Relaxed structures from a DFT study of a free-standing (01-12) film of 8 cation layers cut from α (corundum, R-3c) Al2O3; indexed on a 4.8 × 4.8 × 13.0 Å cell, with 1 H2O taken up on each face per 24 Å² cell

They can include metastable forms, forms that only their symmetry keeps from distorting, and reference structures, such as a clean host or a free molecule. Many lattices were held, and may come from another functional. Learned potentials proposed many of the starting structures, and made any amorphous part.

A film (16 Al, 4 H and 26 O atoms), relaxed in r2SCAN+rVV10:
46
Lattice="4.7496 0 0 0 5.1177 0 0 0 30.7" pbc="T T F"
H 1.596 4.223 7.001
O 1.429 4.808 7.74
H 4.674 5.073 8.36
O 4.02 0.348 9.026
O 3.173 2.905 9.112
Al 2.355 4.572 9.252
Al 4.667 2.08 9.573
O 1.431 0.98 10.061
O 0.913 3.518 10.107
Al 2.372 2.435 10.801
Al 0.001 4.939 10.87
O 4.005 1.609 11.232
O 3.102 4.216 11.216
O 1.649 2.486 12.53
O 0.74 5.045 12.549
Al 0.012 1.713 12.921
Al 2.388 4.278 12.899
O 3.306 0.6 13.627
O 3.839 3.158 13.617
Al 2.386 2.048 14.319
Al 0.009 4.6 14.325
O 0.74 1.276 14.676
O 1.656 3.83 14.675
O 3.113 2.133 16.027
O 4.029 4.688 16.026
Al 0.01 1.363 16.377
Al 2.382 3.916 16.383
O 1.463 0.246 17.074
O 0.93 2.806 17.085
Al 2.381 1.686 17.802
Al 0.008 4.25 17.781
O 4.03 0.918 18.153
O 3.12 3.477 18.172
O 1.667 1.747 19.486
O 0.764 4.354 19.469
Al 0.018 1.024 19.831
Al 2.397 3.527 19.901
O 3.856 2.445 20.595
O 3.338 4.982 20.641
Al 0.102 3.883 21.128
Al 2.414 1.391 21.45
O 1.596 3.058 21.59
O 0.749 0.498 21.676
H 0.094 0.889 22.342
O 3.34 1.153 22.962
H 3.178 1.743 23.699

A film (16 Al, 4 H and 26 O atoms), relaxed in r2SCAN+rVV10:
46
Lattice="4.7496 0 0 0 5.1177 0 0 0 30.5" pbc="T T F"
H 0.792 1.681 7.015
O 0.96 2.264 7.756
H 2.465 2.529 8.375
O 3.119 2.921 9.041
O 3.966 0.36 9.127
Al 0.034 2.027 9.268
Al 2.472 4.653 9.589
O 1.476 0.973 10.122
O 0.959 3.553 10.076
Al 0.017 5.008 10.817
Al 2.388 2.395 10.886
O 4.037 1.671 11.231
O 3.134 4.181 11.248
O 0.74 5.058 12.546
O 1.65 2.5 12.564
Al 0.001 1.732 12.914
Al 2.378 4.285 12.937
O 3.3 0.612 13.633
O 3.832 3.172 13.643
Al 2.381 2.054 14.342
Al 0.003 4.619 14.333
O 0.732 1.286 14.688
O 1.648 3.846 14.694
O 3.109 2.144 16.044
O 4.023 4.704 16.041
Al 0.007 1.376 16.393
Al 2.378 3.93 16.399
O 1.458 0.261 17.089
O 0.926 2.817 17.098
Al 2.377 1.698 17.814
Al 0.003 4.264 17.795
O 4.024 0.933 18.179
O 3.114 3.488 18.183
O 1.658 1.76 19.504
O 0.759 4.349 19.466
Al 4.744 1.038 19.88
Al 2.401 3.55 19.909
O 3.84 2.481 20.624
O 3.305 5.005 20.639
Al 0.123 3.93 21.137
Al 2.296 1.368 21.352
O 1.595 3.063 21.624
O 0.702 0.51 21.663
H 4.343 0.974 22.525
O 3.372 1.157 22.929
H 3.401 1.941 23.485
